Relaxed structures from a DFT study of CpH adsorbed on bare Cu(111)

They can include metastable forms and reference structures, such as a clean host or a free molecule. Learned potentials proposed many of the starting structures, and made any amorphous part.

A slab (C5Cu64H6), relaxed in r2SCAN+rVV10 with the first 32 atoms held:
75
Lattice="10.07 0 0 -5.035 8.7209 0 0 0 27" pbc="T T F"
Cu 0 1.454 5
Cu 2.518 1.454 5
Cu 5.035 1.454 5
Cu 7.553 1.454 5
Cu -1.259 3.634 5
Cu 1.259 3.634 5
Cu 3.776 3.634 5
Cu 6.294 3.634 5
Cu -2.518 5.814 5
Cu 0 5.814 5
Cu 2.518 5.814 5
Cu 5.035 5.814 5
Cu -3.776 7.994 5
Cu -1.259 7.994 5
Cu 1.259 7.994 5
Cu 3.776 7.994 5
Cu 1.259 0.727 7.056
Cu 3.776 0.727 7.056
Cu 6.294 0.727 7.056
Cu 8.811 0.727 7.056
Cu 0 2.907 7.056
Cu 2.518 2.907 7.056
Cu 5.035 2.907 7.056
Cu 7.553 2.907 7.056
Cu -1.259 5.087 7.056
Cu 1.259 5.087 7.056
Cu 3.776 5.087 7.056
Cu 6.294 5.087 7.056
Cu -2.518 7.267 7.056
Cu 0 7.267 7.056
Cu 2.518 7.267 7.056
Cu 5.035 7.267 7.056
Cu 2.483 0.027 9.08
Cu 5.017 0.009 9.12
Cu 10.037 0.024 9.079
Cu 1.22 2.204 9.088
Cu 3.744 2.199 9.087
Cu 6.278 2.191 9.122
Cu 8.759 2.195 9.121
Cu -0.029 4.378 9.083
Cu 2.479 4.384 9.088
Cu 4.996 4.376 9.08
Cu 7.519 4.382 9.093
Cu -1.294 6.559 9.092
Cu 1.22 6.581 9.122
Cu 3.74 6.558 9.079
Cu 6.258 6.562 9.092
Cu 7.496 0.033 9.166
Cu -0.027 1.486 11.115
Cu 2.463 1.484 11.12
Cu 4.964 1.494 11.095
Cu -1.294 3.692 11.11
Cu 1.215 3.661 11.127
Cu 3.723 3.667 11.121
Cu 6.24 3.698 11.096
Cu -2.57 5.844 11.138
Cu -0.066 5.821 11.113
Cu 2.474 5.826 11.114
Cu 4.993 5.833 11.119
Cu -3.814 8.021 11.119
Cu -1.345 8.008 11.095
Cu 3.776 7.995 11.072
Cu 7.543 1.519 11.282
Cu 1.19 7.979 11.282
C 5.84 0.221 13.332
C 6.622 1.451 13.332
H 3.89 7.837 13.302
C 7.976 1.129 13.426
C 1.667 7.85 13.43
H 4.764 0.191 13.451
H 6.195 2.438 13.459
H 8.75 1.837 13.689
H 1.35 6.853 13.704
C 3.046 8.378 13.746
H 3.188 8.294 14.839

A slab (C5Cu64H6), relaxed in r2SCAN+rVV10 with the first 32 atoms held:
75
Lattice="10.07 0 0 -5.035 8.7209 0 0 0 27" pbc="T T F"
Cu 0 1.454 5
Cu 2.518 1.454 5
Cu 5.035 1.454 5
Cu 7.553 1.454 5
Cu -1.259 3.634 5
Cu 1.259 3.634 5
Cu 3.776 3.634 5
Cu 6.294 3.634 5
Cu -2.518 5.814 5
Cu 0 5.814 5
Cu 2.518 5.814 5
Cu 5.035 5.814 5
Cu -3.776 7.994 5
Cu -1.259 7.994 5
Cu 1.259 7.994 5
Cu 3.776 7.994 5
Cu 1.259 0.727 7.056
Cu 3.776 0.727 7.056
Cu 6.294 0.727 7.056
Cu 8.811 0.727 7.056
Cu 0 2.907 7.056
Cu 2.518 2.907 7.056
Cu 5.035 2.907 7.056
Cu 7.553 2.907 7.056
Cu -1.259 5.087 7.056
Cu 1.259 5.087 7.056
Cu 3.776 5.087 7.056
Cu 6.294 5.087 7.056
Cu -2.518 7.267 7.056
Cu 0 7.267 7.056
Cu 2.518 7.267 7.056
Cu 5.035 7.267 7.056
Cu 2.479 0.029 9.08
Cu 5.016 0.011 9.122
Cu 10.011 0.009 9.119
Cu 1.22 2.197 9.086
Cu 3.737 2.197 9.086
Cu 6.253 2.197 9.081
Cu 8.778 2.201 9.083
Cu -0.032 4.38 9.083
Cu 2.478 4.387 9.09
Cu 4.992 4.378 9.081
Cu 7.515 4.38 9.094
Cu -1.296 6.565 9.088
Cu 1.219 6.584 9.121
Cu 3.739 6.582 9.118
Cu 6.258 6.563 9.088
Cu 2.48 8.72 9.173
Cu -0.04 1.493 11.11
Cu 2.465 1.486 11.123
Cu 4.973 1.501 11.114
Cu 7.504 1.533 11.08
Cu -1.305 3.673 11.117
Cu 1.207 3.655 11.119
Cu 3.727 3.658 11.119
Cu 6.241 3.672 11.118
Cu -2.565 5.839 11.135
Cu -0.077 5.824 11.091
Cu 2.466 5.821 11.097
Cu 5.015 5.817 11.091
Cu -3.798 8.018 11.109
Cu -1.342 8.02 11.106
Cu 1.158 8.043 11.284
Cu 3.778 8.026 11.285
H 7.577 1.679 13.299
C 1.685 7.231 13.323
C 3.14 7.175 13.331
C 3.649 8.472 13.425
C 1.279 8.566 13.412
H 3.708 6.261 13.455
H 1.048 6.365 13.453
H 5.314 0.151 13.69
C 7.532 0.676 13.743
H 4.668 8.698 13.709
H 7.53 0.841 14.836

A slab (C5Cu64H6), relaxed in rev-vdW-DF2 with the first 32 atoms held:
75
Lattice="10.204 0 0 -5.102 8.8369 0 0 0 27.3591" pbc="T T F"
Cu 0 1.473 5.066
Cu 2.551 1.473 5.066
Cu 5.102 1.473 5.066
Cu 7.653 1.473 5.066
Cu -1.276 3.682 5.066
Cu 1.276 3.682 5.066
Cu 3.826 3.682 5.066
Cu 6.378 3.682 5.066
Cu -2.551 5.891 5.066
Cu 0 5.891 5.066
Cu 2.551 5.891 5.066
Cu 5.102 5.891 5.066
Cu -3.826 8.1 5.066
Cu -1.276 8.1 5.066
Cu 1.276 8.1 5.066
Cu 3.826 8.1 5.066
Cu 1.276 0.737 7.15
Cu 3.826 0.737 7.15
Cu 6.378 0.737 7.15
Cu 8.928 0.737 7.15
Cu 0 2.946 7.15
Cu 2.551 2.946 7.15
Cu 5.102 2.946 7.15
Cu 7.653 2.946 7.15
Cu -1.276 5.155 7.15
Cu 1.276 5.155 7.15
Cu 3.826 5.155 7.15
Cu 6.378 5.155 7.15
Cu -2.551 7.364 7.15
Cu 0 7.364 7.15
Cu 2.552 7.364 7.15
Cu 5.102 7.364 7.15
Cu 2.515 0.029 9.199
Cu 5.088 0.011 9.243
Cu 10.146 0.008 9.24
Cu 1.24 2.226 9.204
Cu 3.79 2.226 9.204
Cu 6.339 2.228 9.195
Cu 8.899 2.231 9.197
Cu -0.03 4.438 9.201
Cu 2.515 4.441 9.203
Cu 5.063 4.436 9.2
Cu 7.618 4.44 9.213
Cu -1.31 6.653 9.206
Cu 1.238 6.672 9.238
Cu 3.793 6.67 9.234
Cu 6.346 6.651 9.207
Cu 2.516 8.833 9.292
Cu 7.61 1.554 11.213
Cu -0.068 5.905 11.236
Cu 2.506 5.896 11.226
Cu 5.087 5.897 11.237
Cu -0.036 1.513 11.255
Cu 2.505 1.505 11.273
Cu 5.048 1.523 11.258
Cu -1.316 3.721 11.266
Cu 1.23 3.705 11.268
Cu 3.783 3.707 11.268
Cu 6.331 3.72 11.268
Cu -2.592 5.918 11.282
Cu -3.847 8.126 11.259
Cu -1.351 8.128 11.255
Cu 3.827 8.133 11.438
Cu 1.188 8.152 11.441
H 7.73 1.675 13.487
C 3.148 7.273 13.566
C 1.69 7.365 13.558
H 3.701 6.337 13.653
H 1.024 6.508 13.656
C 3.688 8.554 13.662
C 1.319 8.707 13.651
H 5.416 0.217 13.888
H 4.726 8.768 13.911
C 7.661 0.678 13.957
H 7.665 0.872 15.054

A slab (C5Cu64H6), relaxed in vdW-DF2 with the first 32 atoms held:
75
Lattice="10.6168 0 0 -5.3084 9.1944 0 0 0 28.4661" pbc="T T F"
Cu 0 1.533 5.271
Cu 2.655 1.533 5.271
Cu 5.308 1.533 5.271
Cu 7.963 1.533 5.271
Cu -1.327 3.831 5.271
Cu 1.327 3.831 5.271
Cu 3.981 3.831 5.271
Cu 6.636 3.831 5.271
Cu -2.655 6.13 5.271
Cu 0 6.13 5.271
Cu 2.655 6.13 5.271
Cu 5.308 6.13 5.271
Cu -3.981 8.428 5.271
Cu -1.327 8.428 5.271
Cu 1.327 8.428 5.271
Cu 3.981 8.428 5.271
Cu 1.327 0.766 7.439
Cu 3.981 0.766 7.439
Cu 6.636 0.766 7.439
Cu 9.289 0.766 7.439
Cu 0 3.065 7.439
Cu 2.655 3.065 7.439
Cu 5.308 3.065 7.439
Cu 7.963 3.065 7.439
Cu -1.327 5.363 7.439
Cu 1.327 5.363 7.439
Cu 3.981 5.363 7.439
Cu 6.636 5.363 7.439
Cu -2.655 7.662 7.439
Cu 0 7.662 7.439
Cu 2.655 7.662 7.439
Cu 5.308 7.662 7.439
Cu 2.632 0.015 9.585
Cu 5.287 0.014 9.59
Cu 7.94 0.01 9.599
Cu 10.594 0.014 9.59
Cu 1.306 2.313 9.587
Cu 3.958 2.313 9.587
Cu 6.61 2.315 9.581
Cu 9.27 2.315 9.582
Cu -0.022 4.611 9.587
Cu 2.632 4.609 9.584
Cu 5.285 4.611 9.585
Cu 7.939 4.612 9.588
Cu -1.351 6.911 9.588
Cu 1.303 6.913 9.59
Cu 3.96 6.913 9.59
Cu 6.614 6.91 9.587
Cu 2.632 1.547 11.745
Cu -0.02 1.551 11.737
Cu 5.284 1.55 11.738
Cu 7.939 1.56 11.714
Cu -1.35 3.848 11.743
Cu 1.305 3.845 11.744
Cu 3.959 3.845 11.745
Cu 6.611 3.848 11.743
Cu -2.677 6.144 11.747
Cu -0.027 6.141 11.737
Cu 2.632 6.137 11.722
Cu 5.29 6.14 11.736
Cu -3.996 8.443 11.739
Cu -1.353 8.443 11.743
Cu 1.297 8.443 11.755
Cu 3.971 8.444 11.752
H 7.799 1.542 14.5
H 1.662 6.73 14.981
H 4.332 7.08 14.956
C 3.612 7.882 15.044
C 2.153 7.691 15.06
C 9.202 0.009 15.168
H 10.181 0.464 15.196
C 1.542 8.895 15.191
H 0.48 9.082 15.24
C 7.906 0.782 15.288
H 7.844 1.328 16.238
